Relaxed crystal structures

Na4MoO5 (P-1), relaxed in r2SCAN:
{"group": "P-1", "cell": {"a": 5.617, "b": 9.912, "c": 9.935, "alpha": 113.29, "beta": 96.46, "gamma": 96.24}, "sites": [["Na", "1a", 0, 0, 0], ["Na", "1h", 0.5, 0.5, 0.5], ["Na", "2i", -0.0023, 0.6017, 0.4012], ["Na", "2i", 0.0153, 0.805, 0.1949], ["Na", "2i", 0.2188, 0.5484, 0.9339], ["Na", "2i", 0.2427, 0.946, 0.5375], ["Na", "2i", 0.2635, 0.3558, 0.1576], ["Na", "2i", 0.2817, 0.152, 0.3589], ["Na", "2i", 0.4916, 0.8967, 0.0895], ["Mo", "2i", 0.2158, 0.785, 0.7523], ["Mo", "2i", 0.4796, 0.2997, 0.7378], ["O", "2i", 0.0608, 0.3554, 0.3499], ["O", "2i", 0.1168, 0.9589, 0.7729], ["O", "2i", 0.1379, 0.7716, 0.9304], ["O", "2i", 0.1933, 0.6021, 0.1909], ["O", "2i", 0.1969, 0.1899, 0.597], ["O", "2i", 0.3355, 0.7291, 0.5741], ["O", "2i", 0.377, 0.3221, 0.9094], ["O", "2i", 0.3996, 0.8831, 0.3179], ["O", "2i", 0.4048, 0.4672, 0.7119], ["O", "2i", 0.4568, 0.1513, 0.1495]]}

MoO3 (P6322), relaxed in r2SCAN:
{"group": "P6_322", "cell": {"a": 7.472, "c": 7.295}, "sites": [["Mo", "6g", 0.5484, 0, 0], ["O", "6h", 0.4745, 0.949, 0.25], ["O", "12i", 0.4178, 0.206, 0.0318]]}

MoO3 (P63), relaxed in r2SCAN:
{"group": "P6_3", "cell": {"a": 7.375, "c": 7.633}, "sites": [["Mo", "6c", 0.0045, 0.4626, 0], ["O", "6c", 0.0413, 0.5159, 0.7761], ["O", "6c", 0.2086, 0.4233, 0.5041], ["O", "6c", 0.2068, 0.7847, 0.0508]]}

MoO3 (P212121), relaxed in r2SCAN:
{"group": "P2_12_12_1", "cell": {"a": 7.292, "b": 7.286, "c": 10.296}, "sites": [["Mo", "4a", 0.0418, 0.0324, 0.2575], ["Mo", "4a", 0.2249, 0.2908, 0.9919], ["O", "4a", 0.007, 0.2599, 0.3093], ["O", "4a", -0.0018, 0.2512, 0.9406], ["O", "4a", 0.1924, 0.077, 0.1269], ["O", "4a", 0.1782, 0.445, 0.1189], ["O", "4a", 0.8205, 0.0677, 0.1305], ["O", "4a", 0.8135, 0.4361, 0.1235]]}

MoO3 (P21), relaxed in r2SCAN:
{"group": "P2_1", "cell": {"a": 12.029, "b": 12.077, "c": 4.015, "beta": 90.02}, "sites": [["Mo", "2a", 0.2607, 0.013, 0.0933], ["Mo", "2a", 0.8329, 0.2268, 0.0806], ["Mo", "2a", 0.6806, 0.8107, 0.0787], ["Mo", "2a", 0.5448, 0.0952, 0.9239], ["Mo", "2a", 0.9583, 0.9452, 0.9197], ["O", "2a", 0.9646, 0.2913, 0.0212], ["O", "2a", 0.541, 0.7165, 0.0163], ["O", "2a", 0.7537, 0.3499, 0.0033], ["O", "2a", 0.7473, 0.6585, -0.0189], ["O", "2a", 0.0948, -0.0019, -0.0001], ["O", "2a", 0.4073, 0.0049, 0.0221], ["O", "2a", 0.8867, 0.0741, -0.0143], ["O", "2a", 0.6096, 0.9365, 0.0044], ["O", "2a", 0.6791, 0.1485, 0.0009], ["O", "2a", 0.8212, 0.861, 0.0125], ["O", "2a", 0.2519, 0.0053, 0.5188], ["O", "2a", 0.8275, 0.2152, 0.5065], ["O", "2a", 0.6767, 0.8001, 0.5043], ["O", "2a", 0.5423, 0.0826, 0.4987], ["O", "2a", 0.9566, 0.9339, 0.4942]]}
